Relaxed surfaces of Ga2Hf5N3 (R-3m)

Miller indices refer to the conventional cell with roughly a = 3.2 Å, c = 49.8 Å. A slab's termination, or an adsorbate's site, needn't be the most stable one. Unless it was free, the lattice is the bulk crystal's, which may come from another functional.

A (0001) slab (Ga2Hf5N3), relaxed in RPBE with the first 5 atoms held:
10
Lattice="3.2261 0 0 -1.6131 2.7939 0 0 0 29.5511" pbc="T T F"
Hf 0 0 6.269
N 0 1.863 7.546
Hf 1.613 0.931 8.803
Ga 0 0 11.062
Hf 1.613 0.931 13.291
N 0 1.863 14.622
Hf 0 0 15.914
N 1.613 0.931 17.222
Hf 0 1.863 18.589
Ga 0 0 20.815

A (0001) slab with H added as an adsorbate (Ga8HHf20N12), relaxed in RPBE with the first 20 atoms held:
41
Lattice="6.4522 0 0 -3.2261 5.5878 0 0 0 29.5511" pbc="T T F"
Ga 0 0 6.223
Ga 3.226 0 6.223
Ga -1.613 2.794 6.223
Ga 1.613 2.794 6.223
Hf 0 1.863 8.452
Hf 3.226 1.863 8.452
Hf -1.613 4.656 8.452
Hf 1.613 4.656 8.452
N 1.613 0.931 9.817
N 4.839 0.931 9.817
N 0 3.725 9.817
N 3.226 3.725 9.817
Hf 0 0 11.12
Hf 3.226 0 11.12
Hf -1.613 2.794 11.12
Hf 1.613 2.794 11.12
N 0 1.863 12.422
N 3.226 1.863 12.422
N -1.613 4.656 12.422
N 1.613 4.656 12.422
Hf 1.613 0.931 13.744
Hf 4.84 0.931 13.744
Hf 0 3.725 13.747
Hf 3.226 3.726 13.744
Ga 0 0 15.975
Ga 3.226 0.003 15.975
Ga 1.616 2.792 15.975
Ga 4.837 2.792 15.975
Hf 1.616 0.933 18.234
Hf 4.836 0.933 18.234
Hf 0 3.725 18.224
Hf 3.226 3.722 18.234
N 0 1.873 19.498
N 3.226 1.863 19.477
N -1.604 4.651 19.498
N 1.604 4.651 19.498
Hf 0 0 20.764
Hf 3.226 0.019 20.76
Hf 1.629 2.784 20.76
Hf 4.823 2.784 20.76
H 0 3.725 21.718

A (0001) slab with H added as an adsorbate (Ga8HHf20N12), relaxed in RPBE with the first 20 atoms held:
41
Lattice="6.4522 0 0 -3.2261 5.5878 0 0 0 29.5511" pbc="T T F"
Ga 0 0 6.223
Ga 3.226 0 6.223
Ga -1.613 2.794 6.223
Ga 1.613 2.794 6.223
Hf 0 1.863 8.452
Hf 3.226 1.863 8.452
Hf -1.613 4.656 8.452
Hf 1.613 4.656 8.452
N 1.613 0.931 9.817
N 4.839 0.931 9.817
N 0 3.725 9.817
N 3.226 3.725 9.817
Hf 0 0 11.12
Hf 3.226 0 11.12
Hf -1.613 2.794 11.12
Hf 1.613 2.794 11.12
N 0 1.863 12.422
N 3.226 1.863 12.422
N -1.613 4.656 12.422
N 1.613 4.656 12.422
Hf 1.612 0.932 13.74
Hf 4.84 0.932 13.74
Hf 0 3.724 13.74
Hf 3.226 3.725 13.74
Ga 3.226 0 15.964
Ga 1.615 2.795 15.968
Ga 4.837 2.795 15.968
Ga 3.226 5.586 15.968
Hf 1.615 0.93 18.213
Hf 4.837 0.93 18.213
Hf 0 3.728 18.213
Hf 3.226 3.725 18.227
N 0 1.863 19.435
N 3.226 1.878 19.484
N -1.626 4.649 19.484
N 1.626 4.649 19.484
Hf 3.226 0 20.732
Hf 0 0.032 20.771
Hf -1.585 2.778 20.771
Hf 1.585 2.778 20.771
H 0 1.863 21.917
